Relaxed structures: C2/m CuAl(001) on P63/mmc Ru(0001)

4 cells of CuAl(001) on 15 of Ru(0001), with [010] along [11-20]; the film is strained by −0.3% and −2.1% in the plane and +1.1% along its normal. The learned potential PET-MAD placed the film on the substrate, for up to three pairs of terminations. DFT then relaxed up to 6 Å on each side of the interface, with the rest of the substrate held and the rest of the film rigid, and the same atoms of each slab alone.

The interface (60 Al, 60 Cu and 90 Ru atoms), relaxed in r2SCAN+rVV10:
210
Lattice="-8.0975 0 0 4.0488 -11.6877 0 0 0 43.2" pbc="T T F"
Ru -4.048 -10.131 7.512
Ru -1.349 -10.131 7.512
Ru 1.35 -10.131 7.512
Ru -2.698 -7.793 7.512
Ru 0.001 -7.793 7.512
Ru 2.7 -7.793 7.512
Ru -4.048 -5.455 7.512
Ru -1.349 -5.455 7.512
Ru 1.35 -5.455 7.512
Ru -5.397 -3.118 7.512
Ru -2.698 -3.118 7.512
Ru 0.001 -3.118 7.512
Ru -6.747 -0.78 7.512
Ru -4.048 -0.78 7.512
Ru -1.349 -0.78 7.512
Ru -2.699 -10.908 9.564
Ru 0 -10.908 9.564
Ru 2.699 -10.908 9.564
Ru -4.049 -8.571 9.564
Ru -1.349 -8.571 9.564
Ru 1.35 -8.571 9.564
Ru -5.398 -6.233 9.564
Ru -2.699 -6.233 9.564
Ru 0 -6.233 9.564
Ru -4.049 -3.896 9.564
Ru -1.349 -3.896 9.564
Ru 1.35 -3.896 9.564
Ru -5.398 -1.558 9.564
Ru -2.699 -1.558 9.564
Ru 0 -1.558 9.564
Ru -4.049 -10.13 11.716
Ru -1.35 -10.13 11.716
Ru 1.349 -10.13 11.716
Ru -2.7 -7.793 11.716
Ru -0.001 -7.793 11.716
Ru 2.699 -7.793 11.716
Ru -4.049 -5.455 11.716
Ru -1.35 -5.455 11.716
Ru 1.349 -5.455 11.716
Ru -5.399 -3.118 11.716
Ru -2.7 -3.118 11.716
Ru -0.001 -3.118 11.716
Ru -6.749 -0.78 11.716
Ru -4.049 -0.78 11.716
Ru -1.35 -0.78 11.716
Ru -2.693 -10.926 13.859
Ru -0.003 -10.905 13.858
Ru 2.691 -10.924 13.857
Ru -4.049 -8.581 13.862
Ru -1.345 -8.578 13.881
Ru 1.344 -8.576 13.88
Ru -0.002 -6.25 13.892
Ru -5.401 -6.244 13.875
Ru -2.697 -6.243 13.873
Ru -4.051 -3.909 13.856
Ru -1.347 -3.919 13.877
Ru 1.347 -3.917 13.878
Ru -5.397 -1.573 13.857
Ru -2.703 -1.573 13.855
Ru 0.001 -1.587 13.875
Ru -4.048 -10.151 15.923
Ru -4.047 -0.745 15.931
Ru -1.353 -10.123 15.995
Ru 1.349 -10.12 15.996
Ru -5.389 -7.802 15.984
Ru -2.706 -7.802 15.985
Ru 0 -7.789 16.042
Ru -1.357 -5.468 16.018
Ru 1.356 -5.471 16.019
Ru -4.048 -5.442 15.977
Ru -0.001 -3.166 16.024
Ru -5.397 -3.121 15.963
Ru -2.7 -3.121 15.956
Ru -6.745 -0.804 15.966
Ru -1.35 -0.805 15.964
Ru -2.76 -10.965 18.012
Ru 2.754 -10.96 18.01
Ru -4.048 -8.632 18.001
Ru -4.049 -3.857 18.007
Ru -5.356 -1.537 18.001
Ru -2.746 -1.537 17.999
Ru -0.007 -10.89 18.071
Ru -1.401 -8.587 18.109
Ru 1.393 -8.585 18.111
Ru -5.352 -6.254 18.054
Ru -2.757 -6.252 18.056
Ru -6.707 -3.904 18.11
Ru -1.393 -3.904 18.107
Ru -0.001 -1.582 18.061
Ru -0.001 -6.232 18.174
Al -6.314 -2.083 20.139
Al -1.803 -2.093 20.139
Al -1.857 -10.314 20.161
Al 1.826 -10.324 20.159
Al -0.012 -7.922 20.159
Al -4.062 -7.567 20.201
Al -4.07 -4.859 20.233
Al -0.012 -4.459 20.201
Cu -4.064 -0.476 20.245
Cu -0.015 -0.231 20.246
Cu -1.839 -6.182 20.362
Cu 1.81 -6.185 20.36
Cu -4.059 -2.551 21.426
Cu -4.06 -9.865 21.509
Cu -2.031 -8.298 21.616
Cu 2.004 -8.3 21.613
Cu -6.093 -4.081 21.639
Cu -2.024 -4.084 21.642
Cu -0.01 -9.971 21.715
Cu -0.011 -2.386 21.769
Al -4.061 -0.328 22.836
Al -2.044 -6.109 22.889
Al 2.021 -6.11 22.886
Al -0.012 -0.189 22.864
Al -6.029 -2.205 23.049
Al -2.091 -2.205 23.05
Al -4.062 -8.093 23.076
Al -0.011 -8.025 23.052
Al -2.019 -10.071 23.293
Al 1.995 -10.069 23.296
Al -0.01 -4.256 23.307
Al -4.062 -4.199 23.281
Cu -2.04 -7.857 24.609
Cu 2.018 -7.855 24.613
Cu -0.011 -6.263 24.607
Cu -4.06 -6.243 24.557
Cu -4.059 -1.999 24.642
Cu -0.011 -2.014 24.558
Cu -6.085 -0.408 24.572
Cu -2.033 -0.407 24.573
Al -4.06 -11.386 25.894
Al -0.011 -11.386 25.894
Cu -2.035 -9.98 25.913
Cu 2.014 -9.98 25.913
Al -4.06 -8.576 25.931
Al -0.012 -8.576 25.931
Al -6.084 -5.542 25.894
Al -2.035 -5.542 25.894
Cu -4.06 -4.136 25.913
Cu -0.011 -4.136 25.913
Al -6.085 -2.732 25.931
Al -2.036 -2.732 25.931
Cu -4.06 -6.299 27.193
Cu -0.011 -6.299 27.193
Cu -6.084 -0.456 27.193
Cu -2.035 -0.456 27.193
Cu -2.037 -7.873 27.265
Cu 2.012 -7.873 27.265
Cu -4.061 -2.029 27.265
Cu -0.012 -2.029 27.265
Al -2.035 -9.935 28.528
Al 2.014 -9.935 28.528
Al -4.059 -4.091 28.528
Al -0.011 -4.091 28.528
Al -2.035 -6.049 28.75
Al 2.014 -6.049 28.75
Al -4.059 -0.205 28.75
Al -0.011 -0.205 28.75
Al -4.062 -8.002 28.972
Al -0.013 -8.002 28.972
Al -6.086 -2.158 28.972
Al -2.037 -2.158 28.972
Cu -4.059 -10.066 30.232
Cu -0.011 -10.066 30.232
Cu -6.084 -4.222 30.232
Cu -2.035 -4.222 30.232
Cu -2.036 -11.64 30.306
Cu 2.013 -11.64 30.306
Cu -4.06 -5.796 30.306
Cu -0.011 -5.796 30.306
Al -2.035 -9.352 31.561
Al 2.013 -9.352 31.561
Cu -4.062 -7.951 31.567
Cu -0.013 -7.951 31.567
Al -2.036 -6.543 31.603
Al 2.013 -6.543 31.603
Al -4.06 -3.509 31.561
Al -0.011 -3.509 31.561
Cu -6.086 -2.107 31.567
Cu -2.038 -2.107 31.567
Al -4.06 -0.699 31.603
Al -0.011 -0.699 31.603
Cu -2.038 -11.662 32.849
Cu 2.011 -11.662 32.849
Cu -4.062 -5.818 32.849
Cu -0.013 -5.818 32.849
Cu -4.061 -10.071 32.855
Cu -0.012 -10.071 32.855
Cu -6.085 -4.227 32.855
Cu -2.036 -4.227 32.855
Al -4.063 -7.843 34.202
Al -0.015 -7.843 34.202
Al -6.088 -1.999 34.202
Al -2.039 -1.999 34.202
Al -2.036 -10.017 34.528
Al 2.013 -10.017 34.528
Al -4.06 -4.173 34.528
Al -0.011 -4.173 34.528
Al -2.038 -5.991 34.579
Al 2.01 -5.991 34.579
Al -4.063 -0.147 34.579
Al -0.014 -0.147 34.579
Cu -2.038 -8.047 35.739
Cu 2.011 -8.047 35.739
Cu -4.062 -2.203 35.739
Cu -0.013 -2.203 35.739
Cu -4.06 -9.647 35.78
Cu -0.011 -9.647 35.78
Cu -6.085 -3.803 35.78
Cu -2.036 -3.803 35.78

The strained slab of C2/m CuAl(001) alone (60 Al and 60 Cu atoms), relaxed in r2SCAN+rVV10:
120
Lattice="-8.0975 0 0 4.0488 -11.6877 0 0 0 28.8" pbc="T T F"
Al -4.07 -7.582 6.687
Al -0.021 -7.582 6.687
Cu -2.045 -6.198 6.692
Cu 2.004 -6.198 6.692
Al -6.094 -1.739 6.687
Al -2.046 -1.739 6.687
Cu -4.069 -0.354 6.692
Cu -0.02 -0.354 6.692
Al -2.043 -10.685 6.834
Al 2.005 -10.685 6.834
Al -4.068 -4.841 6.834
Al -0.019 -4.841 6.834
Cu -2.045 -8.341 7.837
Cu 2.003 -8.341 7.837
Cu -4.07 -2.498 7.837
Cu -0.021 -2.498 7.837
Cu -4.066 -9.88 7.886
Cu -0.017 -9.88 7.886
Cu -6.09 -4.036 7.886
Cu -2.042 -4.036 7.886
Al -2.042 -6.094 9.203
Al 2.007 -6.094 9.203
Al -4.066 -0.25 9.203
Al -0.018 -0.25 9.203
Al -4.067 -8.069 9.439
Al -0.019 -8.069 9.439
Al -6.092 -2.225 9.439
Al -2.043 -2.225 9.439
Al -2.037 -10.018 9.677
Al 2.012 -10.018 9.677
Al -4.061 -4.174 9.677
Al -0.012 -4.174 9.677
Cu -4.067 -6.229 10.927
Cu -0.018 -6.229 10.927
Cu -6.091 -0.385 10.927
Cu -2.042 -0.385 10.927
Cu -2.044 -7.813 10.959
Cu 2.004 -7.813 10.959
Cu -4.069 -1.969 10.959
Cu -0.02 -1.969 10.959
Al -4.068 -11.363 12.236
Al -0.019 -11.363 12.236
Al -6.092 -5.519 12.236
Al -2.043 -5.519 12.236
Cu -2.043 -9.957 12.255
Cu 2.005 -9.957 12.255
Al -4.069 -8.553 12.274
Al -0.02 -8.553 12.274
Cu -4.068 -4.113 12.255
Cu -0.019 -4.113 12.255
Al -6.093 -2.709 12.274
Al -2.044 -2.709 12.274
Cu -4.068 -6.276 13.535
Cu -0.019 -6.276 13.535
Cu -6.092 -0.432 13.535
Cu -2.044 -0.432 13.535
Cu -2.045 -7.85 13.607
Cu 2.004 -7.85 13.607
Cu -4.069 -2.006 13.607
Cu -0.021 -2.006 13.607
Al -2.043 -9.912 14.87
Al 2.006 -9.912 14.87
Al -4.068 -4.068 14.87
Al -0.019 -4.068 14.87
Al -2.043 -6.026 15.092
Al 2.005 -6.026 15.092
Al -4.068 -0.182 15.092
Al -0.019 -0.182 15.092
Al -4.07 -7.979 15.315
Al -0.021 -7.979 15.315
Al -6.094 -2.135 15.315
Al -2.046 -2.135 15.315
Cu -2.044 -11.617 16.648
Cu 2.005 -11.617 16.648
Cu -4.068 -10.043 16.573
Cu -0.019 -10.043 16.573
Cu -4.068 -5.773 16.648
Cu -0.02 -5.773 16.648
Cu -6.092 -4.199 16.573
Cu -2.043 -4.199 16.573
Al -2.044 -9.329 17.903
Al 2.005 -9.329 17.903
Cu -4.07 -7.928 17.909
Cu -0.021 -7.928 17.909
Al -2.044 -6.52 17.945
Al 2.005 -6.52 17.945
Al -4.068 -3.485 17.903
Al -0.019 -3.485 17.903
Cu -6.095 -2.084 17.909
Cu -2.046 -2.084 17.909
Al -4.068 -0.676 17.945
Al -0.02 -0.676 17.945
Cu -2.046 -11.639 19.191
Cu 2.003 -11.639 19.191
Cu -4.069 -10.048 19.197
Cu -0.02 -10.048 19.197
Cu -4.07 -5.795 19.191
Cu -0.021 -5.795 19.191
Cu -6.093 -4.204 19.197
Cu -2.045 -4.204 19.197
Al -4.072 -7.819 20.544
Al -0.023 -7.819 20.544
Al -6.096 -1.976 20.544
Al -2.047 -1.976 20.544
Al -2.044 -9.993 20.87
Al 2.005 -9.993 20.87
Al -2.047 -5.968 20.921
Al 2.002 -5.968 20.921
Al -4.068 -4.15 20.87
Al -0.019 -4.15 20.87
Al -4.071 -0.124 20.921
Al -0.022 -0.124 20.921
Cu -4.068 -9.624 22.122
Cu -0.02 -9.624 22.122
Cu -2.046 -8.024 22.081
Cu 2.003 -8.024 22.081
Cu -6.093 -3.78 22.122
Cu -2.044 -3.78 22.122
Cu -4.07 -2.18 22.081
Cu -0.022 -2.18 22.081

The interface (60 Al, 60 Cu and 90 Ru atoms), relaxed in r2SCAN+rVV10:
210
Lattice="-8.0975 0 0 4.0488 -11.6877 0 0 0 40.96" pbc="T T F"
Ru -4.048 -10.131 6.525
Ru -1.349 -10.131 6.525
Ru 1.35 -10.131 6.525
Ru -2.698 -7.793 6.525
Ru 0.001 -7.793 6.525
Ru 2.7 -7.793 6.525
Ru -4.048 -5.455 6.525
Ru -1.349 -5.455 6.525
Ru 1.35 -5.455 6.525
Ru -5.397 -3.118 6.525
Ru -2.698 -3.118 6.525
Ru 0.001 -3.118 6.525
Ru -6.747 -0.78 6.525
Ru -4.048 -0.78 6.525
Ru -1.349 -0.78 6.525
Ru -2.699 -10.908 8.577
Ru 0 -10.908 8.577
Ru 2.699 -10.908 8.577
Ru -4.049 -8.571 8.577
Ru -1.349 -8.571 8.577
Ru 1.35 -8.571 8.577
Ru -5.398 -6.233 8.577
Ru -2.699 -6.233 8.577
Ru 0 -6.233 8.577
Ru -4.049 -3.896 8.577
Ru -1.349 -3.896 8.577
Ru 1.35 -3.896 8.577
Ru -5.398 -1.558 8.577
Ru -2.699 -1.558 8.577
Ru 0 -1.558 8.577
Ru -4.049 -10.13 10.729
Ru -1.35 -10.13 10.729
Ru 1.349 -10.13 10.729
Ru -2.7 -7.793 10.729
Ru -0.001 -7.793 10.729
Ru 2.699 -7.793 10.729
Ru -4.049 -5.455 10.729
Ru -1.35 -5.455 10.729
Ru 1.349 -5.455 10.729
Ru -5.399 -3.118 10.729
Ru -2.7 -3.118 10.729
Ru -0.001 -3.118 10.729
Ru -6.749 -0.78 10.729
Ru -4.049 -0.78 10.729
Ru -1.35 -0.78 10.729
Ru -2.696 -10.92 12.87
Ru 0.007 -10.911 12.878
Ru 2.697 -10.913 12.878
Ru -4.047 -8.586 12.878
Ru -1.338 -8.582 12.892
Ru 1.349 -8.59 12.886
Ru -5.397 -6.246 12.887
Ru -2.698 -6.234 12.875
Ru -0.002 -6.246 12.893
Ru -4.043 -3.902 12.884
Ru -1.349 -3.908 12.887
Ru 1.352 -3.912 12.892
Ru -5.393 -1.58 12.879
Ru -2.697 -1.581 12.882
Ru 0.001 -1.586 12.883
Ru -4.035 -10.148 14.979
Ru -1.354 -10.146 14.998
Ru 1.354 -10.123 15.028
Ru -2.702 -7.774 14.976
Ru 0.025 -7.794 15.024
Ru 2.702 -7.817 14.988
Ru 1.339 -5.464 15.014
Ru -4.047 -5.431 15
Ru -1.351 -5.447 15.017
Ru -0.005 -3.161 15.023
Ru -5.399 -3.147 15.015
Ru -2.689 -3.125 15.035
Ru -6.744 -0.789 14.963
Ru -4.045 -0.759 14.969
Ru -1.337 -0.768 14.981
Ru -3.999 -8.607 17
Ru -1.391 -8.575 17.003
Ru -5.394 -6.274 17.026
Ru -2.72 -6.209 17.035
Ru -5.416 -1.568 16.976
Ru 0.051 -1.603 17
Ru -2.705 -1.479 17.007
Ru -2.711 -10.945 17.095
Ru -0.019 -10.915 17.087
Ru 2.747 -10.918 17.071
Ru 1.382 -8.559 17.149
Ru -0.027 -6.254 17.109
Ru -4.04 -3.863 17.131
Ru -1.346 -3.906 17.137
Ru 1.344 -3.92 17.125
Cu -0.347 -8.102 19.149
Cu -6.559 -2.219 19.125
Al -2.559 -9.326 19.181
Cu -4.646 -7.906 19.236
Cu 1.479 -6.557 19.18
Al -4.439 -5.422 19.224
Cu -2.51 -2.388 19.166
Cu -4.545 -0.807 19.166
Cu -0.498 -0.717 19.183
Al 1.482 -11.237 19.253
Cu -2.407 -6.873 19.383
Al -0.455 -3.053 20.159
Cu -0.501 -10.258 20.337
Cu 3.535 -10.241 20.309
Cu -2.48 -4.489 20.333
Cu -6.516 -4.419 20.333
Al -4.529 -2.998 20.341
Al 1.548 -8.818 20.44
Al -0.456 -5.825 20.376
Al -6.561 -0.022 20.388
Cu -4.461 -8.158 21.646
Cu -0.527 -8.128 21.626
Cu -6.558 -2.306 21.648
Cu -2.48 -2.313 21.628
Cu -4.478 -0.682 21.646
Cu -0.52 -0.696 21.648
Cu -2.519 -6.508 21.743
Cu 1.633 -6.52 21.654
Al -0.451 -10.324 22.917
Al 3.562 -10.333 22.917
Al -6.528 -4.497 22.931
Al -2.51 -4.479 22.949
Al -2.497 -8.434 23.088
Al -0.477 -2.543 23.123
Al 1.562 -8.328 23.173
Al -4.512 -2.508 23.153
Al -2.49 -0.539 23.34
Al -4.487 -6.39 23.353
Al -0.494 -6.397 23.371
Al -6.555 -0.548 23.366
Cu -2.493 -10.191 24.632
Cu 1.556 -10.191 24.632
Cu -4.517 -4.347 24.632
Cu -0.468 -4.347 24.632
Cu -4.518 -8.617 24.706
Cu -0.469 -8.617 24.706
Cu -6.542 -2.773 24.706
Cu -2.494 -2.773 24.706
Al -0.469 -10.893 25.967
Al 3.58 -10.893 25.967
Al -2.494 -7.859 26.005
Al 1.555 -7.859 26.005
Cu -4.517 -6.454 25.986
Cu -0.469 -6.454 25.986
Al -2.493 -5.049 25.967
Al 1.556 -5.049 25.967
Al -4.518 -2.015 26.005
Al -0.469 -2.015 26.005
Cu -6.542 -0.61 25.986
Cu -2.493 -0.61 25.986
Cu -2.493 -10.135 27.266
Cu 1.556 -10.135 27.266
Cu -4.519 -8.562 27.338
Cu -0.47 -8.562 27.338
Cu -4.518 -4.291 27.266
Cu -0.469 -4.291 27.266
Cu -6.543 -2.718 27.338
Cu -2.494 -2.718 27.338
Al -4.517 -6.5 28.601
Al -0.468 -6.5 28.601
Al -6.541 -0.656 28.601
Al -2.493 -0.656 28.601
Al -0.468 -10.385 28.823
Al 3.58 -10.385 28.823
Al -2.493 -4.542 28.823
Al 1.556 -4.542 28.823
Al -2.495 -8.432 29.046
Al 1.554 -8.432 29.046
Al -4.519 -2.588 29.046
Al -0.471 -2.588 29.046
Cu -2.494 -10.637 30.334
Cu 1.554 -10.637 30.334
Cu -2.493 -6.373 30.301
Cu 1.555 -6.373 30.301
Cu -4.519 -4.793 30.334
Cu -0.47 -4.793 30.334
Cu -4.518 -0.529 30.301
Cu -0.469 -0.529 30.301
Cu -2.496 -8.499 31.599
Cu 1.553 -8.499 31.599
Al -4.518 -7.081 31.636
Al -0.469 -7.081 31.636
Cu -4.52 -2.655 31.599
Cu -0.471 -2.655 31.599
Al -6.542 -1.237 31.636
Al -2.493 -1.237 31.636
Al -4.518 -9.911 31.665
Al -0.47 -9.911 31.665
Al -6.543 -4.067 31.665
Al -2.494 -4.067 31.665
Cu -2.493 -6.356 32.946
Cu 1.556 -6.356 32.946
Cu -4.517 -0.512 32.946
Cu -0.469 -0.512 32.946
Cu -2.494 -10.63 32.98
Cu 1.555 -10.63 32.98
Cu -4.519 -4.786 32.98
Cu -0.47 -4.786 32.98
Al -2.497 -8.487 34.196
Al 1.552 -8.487 34.196
Al -4.521 -2.643 34.196
Al -0.472 -2.643 34.196
Al -0.472 -10.329 34.58
Al 3.577 -10.329 34.58
Al -4.518 -6.669 34.579
Al -0.47 -6.669 34.579
Al -2.496 -4.486 34.58
Al 1.552 -4.486 34.58
Al -6.543 -0.825 34.579
Al -2.494 -0.825 34.579

The strained slab of C2/m CuAl(001) alone (60 Al and 60 Cu atoms), relaxed in r2SCAN+rVV10:
120
Lattice="-8.0975 0 0 4.0488 -11.6877 0 0 0 28.8" pbc="T T F"
Cu -4.494 -8.018 6.653
Cu -0.446 -8.018 6.653
Cu -2.47 -6.658 6.674
Cu 1.579 -6.658 6.674
Cu -6.519 -2.174 6.653
Cu -2.47 -2.174 6.653
Cu -4.494 -0.814 6.675
Cu -0.446 -0.814 6.675
Al -2.471 -8.878 7.744
Al 1.578 -8.878 7.744
Al -4.495 -3.034 7.744
Al -0.446 -3.034 7.744
Al -2.471 -11.669 7.778
Al 1.578 -11.669 7.778
Al -4.495 -5.825 7.778
Al -0.446 -5.825 7.778
Cu -4.494 -10.266 7.934
Cu -0.445 -10.266 7.934
Cu -6.518 -4.422 7.934
Cu -2.47 -4.422 7.934
Cu -4.492 -8.142 9.201
Cu -0.443 -8.142 9.201
Cu -2.475 -6.536 9.231
Cu 1.574 -6.536 9.231
Cu -6.516 -2.298 9.201
Cu -2.468 -2.298 9.201
Cu -4.499 -0.692 9.231
Cu -0.45 -0.692 9.231
Al -4.499 -10.348 10.495
Al -0.451 -10.348 10.495
Al -6.524 -4.504 10.495
Al -2.475 -4.504 10.495
Al -2.468 -8.417 10.648
Al 1.58 -8.417 10.648
Al -4.493 -2.573 10.648
Al -0.444 -2.573 10.648
Al -4.501 -6.391 10.89
Al -0.452 -6.391 10.89
Al -6.525 -0.547 10.89
Al -2.477 -0.547 10.89
Cu -2.47 -10.204 12.164
Cu 1.578 -10.204 12.164
Cu -4.496 -8.63 12.238
Cu -0.447 -8.63 12.238
Cu -4.495 -4.361 12.164
Cu -0.446 -4.361 12.164
Cu -6.52 -2.787 12.238
Cu -2.471 -2.787 12.238
Al -0.446 -10.906 13.5
Al 3.603 -10.906 13.5
Al -2.471 -7.872 13.537
Al 1.577 -7.872 13.537
Cu -4.495 -6.468 13.518
Cu -0.446 -6.468 13.518
Al -2.47 -5.062 13.5
Al 1.578 -5.062 13.5
Al -4.496 -2.028 13.537
Al -0.447 -2.028 13.537
Cu -6.519 -0.624 13.518
Cu -2.47 -0.624 13.518
Cu -2.471 -10.149 14.799
Cu 1.578 -10.149 14.799
Cu -4.495 -4.305 14.799
Cu -0.446 -4.305 14.799
Cu -4.496 -8.575 14.871
Cu -0.448 -8.575 14.871
Cu -6.521 -2.731 14.871
Cu -2.472 -2.731 14.871
Al -4.495 -6.513 16.133
Al -0.446 -6.513 16.133
Al -6.519 -0.669 16.133
Al -2.47 -0.669 16.133
Al -0.446 -10.399 16.355
Al 3.603 -10.399 16.355
Al -2.47 -4.555 16.355
Al 1.578 -4.555 16.355
Al -2.473 -8.446 16.578
Al 1.576 -8.446 16.578
Al -4.497 -2.602 16.578
Al -0.448 -2.602 16.578
Cu -2.471 -6.387 17.834
Cu 1.578 -6.387 17.834
Cu -4.495 -0.543 17.834
Cu -0.447 -0.543 17.834
Cu -2.472 -10.651 17.866
Cu 1.577 -10.651 17.866
Cu -4.497 -4.807 17.866
Cu -0.448 -4.807 17.866
Cu -2.474 -8.512 19.132
Cu 1.575 -8.512 19.132
Cu -4.498 -2.668 19.132
Cu -0.449 -2.668 19.132
Al -4.496 -9.924 19.197
Al -0.447 -9.924 19.197
Al -4.495 -7.094 19.168
Al -0.446 -7.094 19.168
Al -6.52 -4.08 19.197
Al -2.472 -4.08 19.197
Al -6.52 -1.25 19.168
Al -2.471 -1.25 19.168
Cu -2.472 -10.644 20.513
Cu 1.577 -10.644 20.513
Cu -2.471 -6.369 20.478
Cu 1.578 -6.369 20.478
Cu -4.496 -4.8 20.513
Cu -0.447 -4.8 20.513
Cu -4.495 -0.525 20.478
Cu -0.446 -0.525 20.478
Al -2.474 -8.501 21.728
Al 1.574 -8.501 21.728
Al -4.499 -2.657 21.728
Al -0.45 -2.657 21.728
Al -4.498 -10.343 22.113
Al -0.449 -10.343 22.113
Al -4.496 -6.683 22.112
Al -0.447 -6.683 22.112
Al -6.523 -4.499 22.113
Al -2.474 -4.499 22.113
Al -6.52 -0.839 22.112
Al -2.472 -0.839 22.112
